Relaxed point defects in Sn4B2O11 (P2)

Each is one defect in a periodic cell, named by the atoms that it adds and removes. Nearby atoms may have rearranged, and its site needn't be the most stable one. Unless it was free, the lattice is the bulk crystal's, which may come from another functional.

One interstitial B atom (B25O132Sn48, charge +2, atomic moments summing to 0.8 μB), loosely relaxed in r2SCAN:
205
Lattice="6.7198 -6.4299 0.0024 6.7198 6.4299 0.0024 -0.8127 0 27.1319" pbc="T T T"
O 5.063 -3.174 0.35
O 5.058 0.039 0.357
O 11.767 0.035 0.354
O 5.043 3.252 0.358
Sn 5.046 -4.78 1.622
Sn 8.405 -3.174 1.649
Sn 5.047 -1.565 1.633
Sn 5.045 1.648 1.639
Sn 5.044 4.863 1.635
O 7.101 -4.783 1.708
O 2.993 -1.564 1.7
O 7.104 -1.559 1.719
O 9.708 -1.561 1.712
Sn 1.686 0.04 1.674
Sn 8.407 0.053 1.656
O 2.99 1.647 1.7
O 7.101 1.657 1.709
O 9.712 1.659 1.698
Sn 8.405 3.264 1.686
O 7.099 4.867 1.712
O 5.043 -3.17 2.955
O 5.039 0.047 2.967
O 11.761 0.052 2.956
O 5.047 3.261 2.963
O 8.414 -3.183 3.713
O 8.415 0.092 3.727
O 1.706 0.029 3.754
O 8.416 3.285 3.77
Sn 8.411 -1.543 4.931
Sn 5.061 -3.149 4.971
O 6.359 -1.539 5.043
Sn 5.053 0.066 4.99
Sn 11.77 0.066 4.97
Sn 1.697 1.642 4.999
Sn 8.415 1.681 5.042
Sn 5.061 3.287 4.984
O 6.356 -4.764 5.063
Sn 1.697 -1.55 5.082
O 3.758 -1.547 5.104
O 10.465 -1.543 5.059
O 3.754 1.678 5.097
O 6.354 1.673 5.096
O 10.474 1.678 5.097
O 6.354 4.896 5.087
O 8.4 -3.131 6.275
O 8.426 0.016 6.326
O 1.66 0.078 6.394
O 8.379 3.266 6.401
O 5.144 -3.135 7.067
O 5.087 0.086 7.09
O 11.752 0.074 7.07
O 5.058 3.352 7.112
Sn 8.303 -3.222 8.24
Sn 5.024 -4.727 8.292
O 3.036 -1.561 8.282
Sn 5.046 -1.532 8.309
Sn 8.376 0.086 8.328
O 9.728 1.618 8.331
O 2.977 1.726 8.34
Sn 5.05 1.68 8.344
Sn 5.17 4.954 8.309
O 7.118 -1.554 8.446
O 7.069 -4.773 8.494
O 9.705 -1.606 8.54
Sn 1.767 0.057 8.463
O 7.128 1.66 8.459
Sn 8.468 3.27 8.461
O 7.143 4.897 8.534
O 4.913 -3.131 9.688
O 5.109 -0.021 9.733
O 11.753 0.216 9.696
B 9.69 -1.773 10.066
O 4.395 4.295 10.205
O 8.836 -2.911 10.391
O 2.148 -0.024 10.422
O 8.667 3.105 10.431
O 9.06 -0.502 10.453
B 5.347 -3.037 11.01
B 5.647 0.121 11.01
B 12.223 0.294 11.019
O 6.438 3.588 11.008
O 6.654 -2.623 11.148
O 7.003 0.387 11.089
O 6.772 -5.715 11.215
B 5.119 3.676 11.243
B 1.32 0.158 11.45
B 7.752 3.239 11.389
B 7.906 -3.045 11.462
B 8.179 -0.176 11.502
O 4.521 -3.262 12.039
O 11.374 -0.001 12.033
O 4.802 0.083 12.055
O 4.355 3.286 12.258
O 8.307 -3.474 12.67
O 1.685 -0.139 12.742
O 8.123 3.087 12.703
O 8.524 -0.453 12.773
B 4.964 -3.417 13.349
B 11.808 -0.195 13.344
B 5.153 -0.154 13.37
O 6.179 -4.051 13.508
O 6.339 -0.843 13.548
B 4.865 3.012 13.51
O 6.282 5.557 13.491
O 6.068 2.357 13.586
B 7.465 -3.683 13.759
B 7.631 -0.519 13.835
B 0.85 -0.45 13.77
B 7.352 2.809 13.788
O 4.225 -2.988 14.377
O 4.341 0.198 14.377
O 11.042 0.206 14.37
O 4.153 3.455 14.542
O 7.95 -3.545 15.023
O 7.878 2.907 15.047
O 1.283 -0.371 15.067
O 8.066 -0.329 15.103
B 4.69 -2.927 15.694
B 4.762 0.27 15.707
B 11.479 0.277 15.696
B 4.657 3.524 15.829
O 6.066 -5.672 15.865
O 6.006 -2.469 15.86
O 6.075 0.727 15.891
O 5.97 3.988 15.958
B 7.18 -3.121 16.084
B 0.512 0.089 16.094
B 7.256 0.103 16.124
B 7.153 3.33 16.125
O 3.922 -3.312 16.696
O 3.961 -0.078 16.696
O 10.699 -0.106 16.691
O 3.892 3.113 16.815
O 7.649 -3.237 17.386
O 0.954 -0.026 17.407
O 7.698 -0.017 17.43
O 7.657 3.195 17.412
O 5.546 -4.826 18.669
Sn 4.203 -3.22 18.677
O 5.549 -1.61 18.668
Sn 4.203 -0.003 18.686
Sn 10.923 -0.008 18.685
O 5.55 1.603 18.7
O 5.547 4.819 18.714
Sn 7.586 -4.841 18.796
O 2.896 -1.617 18.827
Sn 7.588 -1.626 18.809
Sn 7.589 1.594 18.821
O 9.616 1.596 18.831
Sn 4.202 3.207 18.762
Sn 7.588 4.807 18.812
O 9.611 -1.611 18.86
O 2.889 1.587 18.871
O 7.549 -3.233 20.046
O 0.825 -0.011 20.05
O 7.545 -0.016 20.059
O 7.555 3.205 20.06
O 4.273 -3.212 20.747
O 4.276 0.001 20.76
O 10.99 0.002 20.761
O 4.271 3.215 20.794
Sn 4.242 -1.605 22.047
Sn 10.961 1.615 22.047
O 6.3 -4.819 22.107
Sn 7.598 -3.214 22.115
O 2.181 -1.604 22.072
O 6.301 -1.607 22.108
O 8.901 -1.605 22.08
Sn 10.96 -1.594 22.072
Sn 0.877 0.002 22.115
Sn 7.598 0.003 22.119
O 2.181 1.609 22.08
Sn 4.241 1.604 22.072
O 6.3 1.611 22.114
O 8.9 1.612 22.075
Sn 7.598 3.219 22.125
O 6.299 4.826 22.114
O 4.229 -3.207 23.364
O 4.231 0 23.375
O 10.949 0.017 23.375
O 4.23 3.224 23.38
O 7.609 -3.198 24.16
O 0.888 0.015 24.161
O 7.61 0.024 24.162
O 7.611 3.237 24.168
O 5.545 -4.798 25.45
Sn 4.242 -3.19 25.411
O 5.547 -1.583 25.447
Sn 7.601 -1.584 25.444
Sn 4.241 0.023 25.42
Sn 10.96 0.024 25.419
Sn 4.24 3.239 25.421
Sn 7.601 -4.804 25.451
O 2.937 -1.585 25.463
O 9.655 -1.584 25.458
O 2.936 1.629 25.46
O 5.545 1.632 25.452
Sn 7.601 1.634 25.458
O 9.657 1.633 25.465
O 5.545 4.847 25.453
Sn 7.6 4.845 25.463
O 7.594 -3.186 26.754
O 0.873 0.029 26.766
O 7.594 0.026 26.758
O 7.592 3.243 26.773

One interstitial Sn atom (B24O132Sn49, charge +4), loosely relaxed in r2SCAN:
205
Lattice="6.7198 -6.4299 0.0024 6.7198 6.4299 0.0024 -0.8127 0 27.1319" pbc="T T T"
O 11.78 0.032 0.349
O 5.059 3.235 0.346
O 5.073 -3.187 0.351
O 5.073 0.023 0.351
Sn 5.064 -4.79 1.607
Sn 5.066 -1.581 1.613
Sn 5.064 1.632 1.605
Sn 5.062 4.85 1.589
Sn 8.426 -3.183 1.665
O 3.01 -1.572 1.731
O 9.728 -1.573 1.733
Sn 1.702 0.031 1.679
Sn 8.424 0.039 1.664
O 3.008 1.636 1.737
O 9.728 1.648 1.737
Sn 8.422 3.257 1.679
O 7.112 4.857 1.749
O 7.118 -4.791 1.761
O 7.122 -1.575 1.765
O 7.118 1.646 1.758
O 5.059 3.256 2.949
O 5.055 -3.183 2.962
O 5.058 0.036 2.96
O 11.783 0.025 2.95
O 8.478 -3.187 3.765
O 1.717 0.02 3.794
O 8.472 0.058 3.76
O 8.436 3.284 3.789
Sn 11.815 0.064 4.936
Sn 5.09 3.253 4.934
Sn 5.098 -3.159 4.965
Sn 8.455 -1.564 4.975
Sn 5.1 0.041 4.959
Sn 1.736 1.642 5.022
Sn 8.455 1.67 5.017
O 6.398 -4.768 5.087
Sn 1.737 -1.563 5.087
O 3.796 -1.557 5.147
O 6.402 -1.561 5.071
O 3.796 1.647 5.139
O 6.392 1.656 5.098
O 10.515 1.662 5.132
O 10.522 -1.555 5.172
O 6.376 4.87 5.191
O 8.458 -3.141 6.38
O 8.426 0.027 6.353
O 1.711 0.085 6.434
O 8.426 3.247 6.428
O 5.193 -3.148 7.084
O 5.182 0.032 7.081
O 11.883 0.111 7.076
O 5.102 3.219 7.082
Sn 5.267 4.882 8.093
Sn 5.1 -4.734 8.291
Sn 5.109 -1.558 8.313
O 3.105 -1.536 8.332
Sn 8.411 0.114 8.328
Sn 5.102 1.62 8.268
O 9.8 1.6 8.31
Sn 8.443 -3.161 8.364
O 7.179 -1.533 8.538
Sn 1.812 0.068 8.467
O 3.089 1.737 8.464
Sn 8.564 3.28 8.468
O 7.206 4.881 8.525
O 7.144 -4.743 8.595
O 9.87 -1.517 8.594
O 7.121 1.709 8.56
O 4.958 -3.174 9.701
O 5.041 0.085 9.708
O 11.71 -0.03 9.784
O 4.983 3.579 9.81
O 2.079 -0.031 10.438
O 8.937 3.007 10.422
O 8.798 -2.977 10.543
O 8.755 -0.046 10.457
Sn 10.124 -1.492 10.771
B 5.324 -3.073 11.049
B 12.243 0.223 11.05
B 5.398 0.225 11.052
B 5.632 3.551 11.052
O 6.603 -2.61 11.24
O 6.895 3.813 11.229
O 6.712 -5.706 11.304
O 6.679 0.696 11.291
B 1.293 0.133 11.486
B 7.867 0.093 11.519
B 8.136 3.171 11.462
B 7.827 -3.089 11.562
O 11.288 -0.166 12.019
O 4.523 0.012 12.038
O 4.624 3.585 12.043
O 4.486 -3.351 12.051
O 8.309 -0.478 12.678
O 8.382 2.742 12.737
O 8.265 -3.503 12.763
O 1.654 -0.198 12.76
B 4.923 -3.407 13.383
B 11.748 -0.207 13.438
B 4.942 -0.13 13.368
B 4.994 3.257 13.422
O 6.148 -0.794 13.516
O 6.142 2.55 13.467
O 6.236 5.634 13.513
O 6.13 -4.052 13.565
B 7.445 -0.536 13.813
B 0.823 -0.419 13.819
B 7.484 2.747 13.78
B 7.414 -3.704 13.853
O 4.193 -2.897 14.374
O 4.212 0.341 14.374
O 10.953 0.28 14.363
O 4.188 3.657 14.387
O 7.944 -0.363 15.047
O 7.91 -3.573 15.099
O 1.243 -0.325 15.096
O 7.906 2.875 15.055
B 4.662 -2.871 15.707
B 11.405 0.328 15.728
B 4.692 0.351 15.701
B 4.661 3.6 15.739
O 6.021 0.795 15.811
O 5.999 -5.664 15.851
O 5.984 -2.423 15.852
O 5.987 4.019 15.851
B 7.128 -3.107 16.138
B 0.443 0.108 16.13
B 7.161 0.105 16.1
B 7.139 3.329 16.109
O 3.904 -3.308 16.686
O 3.939 -0.077 16.686
O 10.621 -0.093 16.684
O 3.897 3.137 16.691
O 7.571 -3.238 17.429
O 0.868 -0.022 17.426
O 7.59 -0.031 17.395
O 7.583 3.192 17.4
O 5.48 -4.846 18.66
Sn 4.138 -3.241 18.686
O 5.481 -1.627 18.667
Sn 4.141 -0.023 18.687
Sn 10.856 -0.025 18.696
O 5.483 1.592 18.653
Sn 4.136 3.188 18.698
O 5.479 4.803 18.657
Sn 7.516 -4.848 18.838
O 2.828 -1.633 18.793
Sn 7.515 -1.631 18.829
O 9.546 -1.634 18.804
O 2.827 1.581 18.802
Sn 7.518 1.584 18.81
O 9.546 1.579 18.794
Sn 7.518 4.796 18.827
O 7.491 -0.018 20.049
O 7.493 -3.237 20.062
O 0.77 -0.027 20.06
O 7.492 3.188 20.051
O 4.216 -3.227 20.745
O 4.219 -0.011 20.747
O 10.936 -0.014 20.752
O 4.218 3.203 20.751
Sn 4.198 -1.616 22.047
O 6.257 -4.832 22.11
Sn 7.558 -3.225 22.127
O 2.137 -1.618 22.062
O 6.258 -1.615 22.108
O 8.856 -1.615 22.065
Sn 10.917 -1.617 22.055
Sn 0.837 -0.011 22.126
Sn 7.557 -0.007 22.12
O 2.137 1.597 22.064
Sn 4.198 1.598 22.05
O 6.257 1.599 22.109
O 8.857 1.599 22.066
Sn 10.918 1.601 22.05
Sn 7.557 3.206 22.123
O 6.257 4.812 22.108
O 4.19 -3.219 23.361
O 4.188 -0.005 23.361
O 10.91 -0.003 23.363
O 4.188 3.21 23.362
O 7.595 -3.209 24.17
O 0.872 0.005 24.17
O 7.594 0.01 24.166
O 7.592 3.225 24.17
O 5.532 -4.808 25.449
Sn 4.23 -3.197 25.399
O 5.536 -1.594 25.447
Sn 4.229 0.009 25.399
Sn 10.948 0.013 25.399
O 5.531 1.62 25.448
Sn 4.227 3.23 25.396
Sn 7.589 -4.814 25.456
O 2.923 -1.595 25.484
Sn 7.589 -1.595 25.451
O 9.643 -1.594 25.482
O 2.926 1.618 25.478
Sn 7.588 1.62 25.452
O 9.646 1.623 25.481
O 5.532 4.836 25.458
Sn 7.588 4.834 25.462
O 7.583 -3.199 26.774
O 0.862 0.019 26.78
O 7.583 0.018 26.773
O 7.582 3.229 26.78

One interstitial Sn atom (B24O132Sn49, charge +2), loosely relaxed in r2SCAN:
205
Lattice="6.7198 -6.4299 0.0024 6.7198 6.4299 0.0024 -0.8127 0 27.1319" pbc="T T T"
O 5.051 -3.223 0.349
O 5.051 -0.008 0.348
O 5.046 3.208 0.348
O 11.766 -0.01 0.35
Sn 5.038 -4.832 1.63
Sn 5.038 -1.615 1.631
Sn 5.037 1.599 1.63
Sn 5.037 4.814 1.631
O 7.093 -4.835 1.708
Sn 8.397 -3.228 1.677
O 2.983 -1.618 1.694
O 7.094 -1.618 1.711
O 9.7 -1.618 1.705
Sn 1.677 -0.013 1.684
Sn 8.397 -0.008 1.677
O 2.982 1.596 1.695
O 7.092 1.598 1.707
O 9.703 1.598 1.698
Sn 8.397 3.204 1.686
O 7.092 4.81 1.707
O 5.033 -3.226 2.951
O 5.032 -0.008 2.952
O 11.757 -0.01 2.956
O 5.037 3.205 2.954
O 8.41 -3.239 3.747
O 8.412 -0.001 3.746
O 1.691 -0.021 3.757
O 8.412 3.211 3.759
Sn 5.048 -3.227 4.972
O 6.348 -1.619 5.035
Sn 8.406 -1.622 5.005
Sn 5.048 -0.01 4.973
Sn 11.77 -0.011 4.976
Sn 1.689 1.588 5.037
Sn 8.408 1.602 5.038
Sn 5.05 3.204 4.975
O 6.349 -4.834 5.053
Sn 1.69 -1.623 5.064
O 3.748 -1.62 5.072
O 10.467 -1.618 5.062
O 3.747 1.597 5.07
O 6.348 1.596 5.051
O 10.467 1.593 5.076
O 6.348 4.812 5.06
O 8.402 -3.21 6.35
O 8.391 -0.031 6.34
O 1.659 -0.001 6.374
O 8.373 3.191 6.38
O 5.094 -3.232 7.059
O 5.084 -0.016 7.062
O 11.791 -0.026 7.08
O 5.066 3.204 7.071
Sn 5.042 -4.836 8.282
O 3.014 -1.624 8.266
Sn 5.031 -1.626 8.288
Sn 5.049 1.587 8.288
O 9.733 1.555 8.318
Sn 5.093 4.803 8.298
O 7.087 -4.818 8.441
Sn 8.415 -3.224 8.374
O 7.084 -1.613 8.437
Sn 1.724 -0.007 8.423
Sn 8.407 -0.007 8.357
O 3.019 1.625 8.353
O 7.088 1.589 8.45
Sn 8.447 3.201 8.435
O 9.762 -1.61 8.474
O 7.105 4.816 8.456
O 4.828 -3.239 9.683
O 4.952 -0.019 9.692
O 5.031 3.192 9.723
O 11.778 0.035 9.766
O 8.535 -3.207 10.43
O 2.05 -0.139 10.401
O 8.564 -0.102 10.434
O 8.699 3.066 10.422
B 5.165 -3.055 11.014
B 5.301 0.153 11.02
B 12.304 0.344 11.017
B 5.546 3.265 11.015
O 6.794 -5.52 11.198
O 6.392 -2.465 11.217
O 6.5 0.822 11.253
O 6.665 3.982 11.261
B 7.61 -3.045 11.397
B 1.337 0.3 11.423
B 7.742 0.309 11.428
B 7.978 3.494 11.449
Sn 9.844 -1.545 11.65
O 4.515 -0.226 12.043
O 4.743 2.815 12.04
O 4.391 -3.382 12.062
O 11.466 0.174 12.096
O 8.141 -3.12 12.69
O 8.265 0.044 12.701
O 1.758 0.2 12.734
O 8.428 3.421 12.755
B 4.891 -3.37 13.36
B 4.976 -0.209 13.353
B 11.944 0.002 13.412
B 5.208 2.885 13.366
O 6.421 5.816 13.538
O 6.131 -3.958 13.556
O 6.23 -0.753 13.556
O 6.463 2.41 13.587
B 7.386 -3.479 13.795
B 7.464 -0.258 13.811
B 0.983 -0.163 13.787
B 7.687 3.008 13.814
O 4.409 3.421 14.309
O 4.208 -2.845 14.387
O 4.271 0.32 14.363
O 11.086 0.287 14.401
O 7.935 -3.402 15.033
O 7.997 -0.171 15.052
O 1.411 -0.106 15.082
O 8.134 3.098 15.102
B 4.687 -2.83 15.71
B 4.724 0.36 15.694
B 11.518 0.352 15.74
B 4.815 3.552 15.664
O 6.102 4.067 15.839
O 6.1 -5.595 15.897
O 5.997 -2.358 15.882
O 6.028 0.844 15.879
B 7.164 -3.025 16.107
B 0.571 0.202 16.114
B 7.201 0.197 16.115
B 7.283 3.43 16.112
O 4.017 3.168 16.641
O 3.947 -3.291 16.698
O 3.965 -0.079 16.677
O 10.722 -0.051 16.705
O 7.631 -3.2 17.395
O 0.969 0.002 17.425
O 7.649 0.017 17.407
O 7.652 3.231 17.431
O 5.549 -4.814 18.687
Sn 4.201 -3.213 18.687
O 5.545 -1.599 18.679
Sn 4.199 0.003 18.671
Sn 10.923 0.005 18.697
O 5.544 1.615 18.672
Sn 4.208 3.222 18.652
O 5.548 4.833 18.681
Sn 7.586 -4.82 18.815
O 2.895 -1.607 18.816
Sn 7.583 -1.606 18.811
O 9.611 -1.609 18.788
O 2.895 1.62 18.773
Sn 7.584 1.611 18.821
O 9.611 1.606 18.819
Sn 7.588 4.826 18.829
O 7.56 -3.214 20.052
O 0.839 0.005 20.059
O 7.557 -0.003 20.055
O 7.554 3.214 20.064
O 4.267 -3.216 20.75
O 4.261 0.003 20.739
O 4.262 3.217 20.731
O 10.983 -0.001 20.754
Sn 4.24 -1.606 22.046
Sn 10.96 -1.613 22.048
Sn 4.241 1.61 22.038
O 6.297 -4.823 22.099
Sn 7.597 -3.217 22.127
O 2.179 -1.608 22.071
O 6.299 -1.608 22.094
O 8.899 -1.61 22.07
Sn 0.878 0.001 22.129
Sn 7.599 -0.001 22.128
O 2.181 1.607 22.069
O 6.299 1.605 22.095
O 8.901 1.605 22.076
Sn 10.96 1.607 22.057
Sn 7.598 3.212 22.132
O 6.299 4.821 22.097
O 4.232 -3.214 23.363
O 4.232 0.001 23.357
O 10.953 -0.005 23.364
O 4.234 3.211 23.358
O 7.605 -3.22 24.166
O 0.886 -0.005 24.167
O 7.605 -0.004 24.167
O 7.606 3.211 24.17
O 5.545 -4.829 25.44
Sn 4.241 -3.22 25.414
O 2.937 -1.612 25.447
O 5.545 -1.612 25.439
O 9.656 -1.614 25.443
Sn 4.24 -0.005 25.411
Sn 10.961 -0.006 25.416
O 2.936 1.602 25.447
O 5.545 1.602 25.44
O 9.656 1.602 25.449
Sn 4.24 3.208 25.412
O 5.544 4.815 25.441
Sn 7.6 -4.827 25.466
Sn 7.6 -1.613 25.46
Sn 7.601 1.602 25.466
Sn 7.6 4.818 25.47
O 7.589 -3.22 26.768
O 0.868 -0.006 26.771
O 7.59 -0.009 26.768
O 7.589 3.208 26.773

One interstitial Sn atom (B24O132Sn49, charge +3, atomic moments summing to 0.9 μB), loosely relaxed in r2SCAN:
205
Lattice="6.7198 -6.4299 0.0024 6.7198 6.4299 0.0024 -0.8127 0 27.1319" pbc="T T T"
O 5.072 -3.199 0.356
O 5.072 0.013 0.356
O 11.779 0.017 0.356
O 5.06 3.226 0.353
Sn 5.06 -4.804 1.623
Sn 5.062 -1.592 1.628
Sn 5.062 1.622 1.622
Sn 5.06 4.837 1.614
O 7.116 -4.806 1.739
Sn 8.42 -3.197 1.667
O 3.008 -1.585 1.716
O 7.118 -1.588 1.745
O 9.724 -1.588 1.726
Sn 1.701 0.016 1.683
Sn 8.42 0.024 1.666
O 3.005 1.624 1.721
O 7.117 1.633 1.738
O 9.724 1.633 1.722
Sn 8.421 3.243 1.682
O 7.112 4.844 1.734
O 5.055 -3.197 2.964
O 5.056 0.021 2.964
O 11.779 0.017 2.96
O 5.057 3.238 2.959
O 8.446 0.044 3.744
O 8.447 -3.208 3.752
O 1.717 0.012 3.777
O 8.439 3.265 3.772
Sn 5.079 -3.183 4.974
Sn 8.436 -1.582 4.966
Sn 5.081 0.03 4.974
Sn 11.799 0.035 4.965
Sn 1.721 1.626 5.028
Sn 8.439 1.653 5.014
Sn 5.077 3.242 4.963
O 6.381 -4.791 5.085
Sn 1.719 -1.576 5.075
O 3.781 -1.575 5.124
O 6.383 -1.578 5.063
O 10.497 -1.574 5.111
O 3.778 1.636 5.111
O 6.38 1.639 5.082
O 10.498 1.639 5.111
O 6.371 4.853 5.123
O 8.432 0.003 6.327
O 8.45 -3.153 6.364
O 1.694 0.058 6.408
O 8.414 3.233 6.399
O 5.161 -3.176 7.078
O 5.15 0.039 7.082
O 11.832 0.045 7.087
O 5.073 3.244 7.077
Sn 5.202 4.857 8.221
Sn 5.08 -4.772 8.293
O 3.078 -1.562 8.287
Sn 5.087 -1.569 8.3
Sn 8.399 0.083 8.308
Sn 5.089 1.642 8.296
O 9.779 1.587 8.301
Sn 8.422 -3.193 8.364
O 3.062 1.701 8.409
Sn 8.527 3.257 8.447
O 7.121 -4.774 8.533
O 7.15 -1.559 8.476
Sn 1.79 0.048 8.451
O 7.12 1.675 8.484
O 7.18 4.866 8.494
O 9.832 -1.548 8.65
O 4.914 -3.181 9.695
O 5.009 0.053 9.707
O 5.083 3.311 9.739
O 11.765 0.028 9.774
O 2.092 -0.081 10.418
O 8.585 -0.007 10.41
O 8.861 3.034 10.407
O 8.648 -3.093 10.476
B 5.243 -3.038 11.043
Sn 9.93 -1.489 10.973
B 5.315 0.238 11.05
B 5.618 3.416 11.029
B 12.279 0.276 11.051
O 6.771 -5.651 11.279
O 6.505 -2.536 11.265
O 6.551 0.825 11.311
O 6.834 3.896 11.264
B 7.712 -3.109 11.507
B 1.32 0.148 11.467
B 7.75 0.22 11.48
B 8.09 3.274 11.457
O 4.469 -0.036 12.048
O 4.663 3.284 12.036
O 4.419 -3.316 12.06
O 11.366 0.013 12.066
O 8.198 -3.421 12.735
O 8.236 -0.294 12.662
O 8.415 2.903 12.74
O 1.69 -0.155 12.751
B 4.878 -3.368 13.38
B 4.907 -0.125 13.371
B 11.81 -0.108 13.433
B 5.062 3.131 13.401
O 6.12 -0.769 13.54
O 6.279 5.69 13.547
O 6.086 -4.014 13.567
O 6.24 2.483 13.553
B 7.374 -3.65 13.83
B 0.867 -0.378 13.814
B 7.408 -0.448 13.802
B 7.56 2.796 13.803
O 4.176 -2.851 14.393
O 10.995 0.305 14.395
O 4.203 0.376 14.387
O 4.265 3.592 14.364
O 7.932 -0.319 15.037
O 7.893 -3.546 15.075
O 1.299 -0.293 15.097
O 7.997 2.911 15.084
B 4.659 -2.85 15.717
B 11.446 0.336 15.74
B 4.686 0.367 15.71
B 4.722 3.585 15.711
O 6.043 -5.654 15.88
O 5.981 -2.407 15.872
O 6.012 0.805 15.852
O 6.042 4.023 15.857
B 7.13 -3.094 16.128
B 0.493 0.119 16.129
B 7.163 0.124 16.104
B 7.2 3.345 16.116
O 3.913 -3.301 16.703
O 3.937 -0.08 16.695
O 10.661 -0.08 16.705
O 3.95 3.145 16.678
O 7.594 -3.232 17.418
O 0.914 -0.024 17.434
O 7.616 -0.021 17.396
O 7.618 3.198 17.422
O 5.509 -4.834 18.68
Sn 4.167 -3.228 18.696
O 5.509 -1.617 18.679
Sn 4.168 -0.015 18.691
Sn 10.888 -0.016 18.705
O 5.509 1.598 18.669
Sn 4.171 3.203 18.684
O 5.511 4.813 18.677
Sn 7.546 -4.845 18.829
O 2.857 -1.624 18.821
Sn 7.544 -1.629 18.819
O 9.574 -1.627 18.805
O 2.858 1.596 18.802
Sn 7.547 1.586 18.815
O 9.576 1.587 18.818
Sn 7.549 4.799 18.832
O 7.52 -3.234 20.06
O 0.799 -0.02 20.064
O 7.519 -0.019 20.052
O 7.518 3.189 20.062
O 4.239 -3.226 20.758
O 4.238 -0.007 20.754
O 10.957 -0.01 20.763
O 4.237 3.206 20.751
O 6.275 -4.831 22.114
Sn 7.574 -3.223 22.129
O 2.155 -1.616 22.07
Sn 4.214 -1.614 22.057
O 6.274 -1.615 22.11
O 8.874 -1.615 22.071
Sn 10.934 -1.617 22.06
Sn 0.854 -0.009 22.131
Sn 7.574 -0.008 22.125
O 2.154 1.599 22.07
Sn 4.214 1.601 22.055
O 6.275 1.599 22.111
O 8.875 1.599 22.074
Sn 10.934 1.6 22.064
Sn 7.574 3.207 22.131
O 6.274 4.814 22.111
O 4.207 -3.218 23.37
O 4.207 -0.004 23.368
O 10.928 -0.006 23.372
O 4.207 3.209 23.368
O 7.605 -3.215 24.17
O 0.883 0 24.171
O 7.604 0.004 24.168
O 7.603 3.221 24.172
Sn 4.24 -3.207 25.413
O 5.544 -1.601 25.449
Sn 4.24 0.005 25.411
Sn 10.959 0.007 25.414
Sn 4.239 3.22 25.411
O 5.543 -4.816 25.451
Sn 7.598 -4.82 25.462
O 2.934 -1.601 25.475
Sn 7.598 -1.602 25.455
O 9.653 -1.602 25.474
O 2.934 1.612 25.473
O 5.543 1.613 25.451
Sn 7.598 1.615 25.459
O 9.654 1.615 25.475
O 5.542 4.828 25.455
Sn 7.598 4.827 25.469
O 7.592 -3.206 26.771
O 0.872 0.01 26.778
O 7.592 0.009 26.769
O 7.592 3.222 26.779
